Relaxed structures: Fm-3m BaF2(111) on F-43m ZnTe(111)B

4 cells of BaF2(111) on 4 of ZnTe(111)B, with [1-10] along [10-1]; the film is strained by −1.1% and −1.1% in the plane and +1.1% along its normal. The learned potential PET-MAD placed the film on the substrate, for up to three pairs of terminations. DFT then relaxed up to 6 Å on each side of the interface, with the rest of the substrate held and the rest of the film rigid, and the same atoms of each slab alone.

The interface (24 Ba, 48 F, 28 Te and 28 Zn atoms), relaxed in r2SCAN+rVV10:
128
Lattice="8.606 0 0 -4.303 7.453 0 0 0 60.48" pbc="T T F"
Te 6.228 3.832 6.819
Zn 6.445 3.729 9.209
Zn 0.097 7.396 10.446
Zn 2.162 3.821 10.452
Zn 4.229 7.4 10.456
Te 2.164 1.238 10.673
Te 6.462 1.397 10.684
Te -0.132 4.882 10.677
Te 4.439 4.893 10.716
Zn 2.154 1.243 13.404
Zn 6.456 1.25 13.378
Zn -0.005 4.965 13.374
Zn 4.31 4.966 13.39
Te 0 2.484 14.226
Te 4.303 2.484 14.226
Te -2.151 6.211 14.226
Te 2.152 6.211 14.226
Zn 0 2.484 16.861
Zn 4.303 2.484 16.861
Zn -2.151 6.211 16.861
Zn 2.152 6.211 16.861
Te 0 0 17.739
Te 4.303 0 17.739
Te -2.151 3.726 17.739
Te 2.151 3.726 17.739
Zn 0 0 20.374
Zn 4.303 0 20.374
Zn -2.151 3.726 20.374
Zn 2.151 3.726 20.374
Te 2.152 1.242 21.253
Te 6.455 1.242 21.253
Te 0 4.969 21.253
Te 4.303 4.969 21.253
Zn 2.152 1.242 23.888
Zn 6.455 1.242 23.888
Zn 0 4.969 23.888
Zn 4.303 4.969 23.888
Te 0 2.484 24.766
Te 4.303 2.484 24.766
Te -2.151 6.211 24.766
Te 2.152 6.211 24.766
Zn -0.065 2.502 27.4
Zn 4.397 2.544 27.414
Zn -2.165 6.15 27.4
Zn 2.181 6.229 27.389
Te 0.015 0.005 28.198
Te 2.143 3.727 28.189
Te 0 7.45 28.187
Te -2.094 3.759 28.495
Zn 4.271 0.533 30.702
Zn 2.598 3.424 30.7
Zn 4.25 7.416 30.791
Zn 6.346 3.662 31.305
Te 2.057 1.182 31.819
Te 6.444 1.115 31.872
Te 4.185 5.011 31.876
F -1.18 4.283 32.807
F 2.085 3.735 34.231
F -0.013 7.369 34.23
F 4.289 7.43 34.288
Ba -0.015 2.472 34.802
Ba -2.158 6.183 34.8
Ba 4.164 2.389 34.852
Ba 2.141 6.19 34.88
F 2.105 1.2 35.779
F 6.397 1.383 35.761
F 4.411 4.825 35.76
F -0.113 4.889 35.801
F -0.024 2.45 37.487
F 4.247 2.435 37.499
F -2.179 6.183 37.487
F 2.14 6.187 37.49
Ba 2.11 1.201 38.432
Ba 6.426 1.222 38.417
Ba -0.031 4.934 38.424
Ba 4.286 4.928 38.417
F 2.123 3.693 39.346
F 6.426 3.693 39.346
F -0.029 7.419 39.346
F 4.274 7.419 39.346
F 2.123 1.208 41.11
F 6.426 1.208 41.11
F -0.029 4.935 41.11
F 4.274 4.935 41.11
Ba 2.123 3.693 42.024
Ba 6.426 3.693 42.024
Ba -0.029 7.419 42.024
Ba 4.274 7.419 42.024
F -0.029 2.451 42.938
F 4.274 2.451 42.938
F -2.181 6.177 42.938
F 2.123 6.177 42.938
F 2.123 3.693 44.701
F 6.426 3.693 44.701
F -0.029 7.419 44.701
F 4.274 7.419 44.701
Ba -0.029 2.451 45.615
Ba 4.274 2.451 45.615
Ba -2.181 6.177 45.615
Ba 2.123 6.177 45.615
F 2.123 1.209 46.529
F 6.426 1.209 46.529
F -0.029 4.935 46.529
F 4.274 4.935 46.529
F -0.029 2.451 48.292
F 4.274 2.451 48.292
F -2.18 6.177 48.292
F 2.123 6.177 48.292
Ba 2.119 1.208 49.218
Ba 6.422 1.208 49.218
Ba -0.033 4.934 49.218
Ba 4.27 4.934 49.218
F 2.123 3.695 50.15
F 6.426 3.695 50.15
F -0.028 7.421 50.15
F 4.275 7.421 50.15
F 2.122 1.205 51.874
F 6.425 1.205 51.874
F -0.03 4.932 51.874
F 4.273 4.932 51.874
Ba 2.12 3.688 52.806
Ba 6.423 3.688 52.806
Ba -0.032 7.415 52.806
Ba 4.271 7.415 52.806
F -0.029 2.449 53.663
F 4.274 2.449 53.663
F -2.18 6.176 53.663
F 2.123 6.176 53.663

The strained slab of Fm-3m BaF2(111) alone (24 Ba and 48 F atoms), relaxed in r2SCAN+rVV10:
72
Lattice="8.606 0 0 -4.303 7.453 0 0 0 33.6" pbc="T T F"
F 2.131 3.693 6.958
F 6.434 3.692 6.957
F -0.02 7.418 6.958
F 4.283 7.418 6.958
Ba -0.022 2.45 7.813
Ba 4.281 2.45 7.813
Ba -2.175 6.177 7.814
Ba 2.129 6.176 7.813
F 2.132 1.209 8.746
F 6.434 1.208 8.746
F -0.021 4.936 8.746
F 4.283 4.935 8.746
F -0.02 2.454 10.47
F 4.283 2.454 10.469
F -2.172 6.181 10.469
F 2.131 6.181 10.469
Ba 2.129 1.211 11.401
Ba 6.432 1.211 11.401
Ba -0.022 4.939 11.402
Ba 4.282 4.937 11.401
F 2.132 3.697 12.327
F 6.435 3.697 12.327
F -0.019 7.423 12.327
F 4.284 7.423 12.327
F 2.133 1.212 14.09
F 6.435 1.212 14.09
F -0.019 4.939 14.09
F 4.284 4.939 14.09
Ba 2.132 3.697 15.004
Ba 6.435 3.697 15.004
Ba -0.019 7.423 15.004
Ba 4.284 7.423 15.004
F -0.019 2.454 15.918
F 4.284 2.454 15.918
F -2.171 6.181 15.918
F 2.132 6.181 15.918
F 2.132 3.697 17.681
F 6.436 3.697 17.681
F -0.019 7.423 17.681
F 4.284 7.423 17.681
Ba -0.019 2.454 18.595
Ba 4.284 2.454 18.595
Ba -2.171 6.181 18.595
Ba 2.132 6.181 18.595
F 2.132 1.212 19.509
F 6.435 1.212 19.509
F -0.019 4.939 19.509
F 4.284 4.939 19.509
F -0.019 2.454 21.272
F 4.284 2.454 21.272
F -2.171 6.181 21.272
F 2.133 6.181 21.272
Ba 2.129 1.212 22.198
Ba 6.432 1.212 22.198
Ba -0.023 4.938 22.198
Ba 4.28 4.938 22.198
F 2.133 3.698 23.13
F 6.436 3.698 23.13
F -0.018 7.425 23.13
F 4.285 7.425 23.13
F 2.131 1.209 24.854
F 6.434 1.209 24.854
F -0.02 4.935 24.854
F 4.283 4.935 24.854
Ba 2.13 3.692 25.786
Ba 6.433 3.692 25.786
Ba -0.022 7.418 25.786
Ba 4.281 7.418 25.786
F -0.019 2.453 26.642
F 4.284 2.453 26.642
F -2.17 6.18 26.642
F 2.133 6.18 26.642
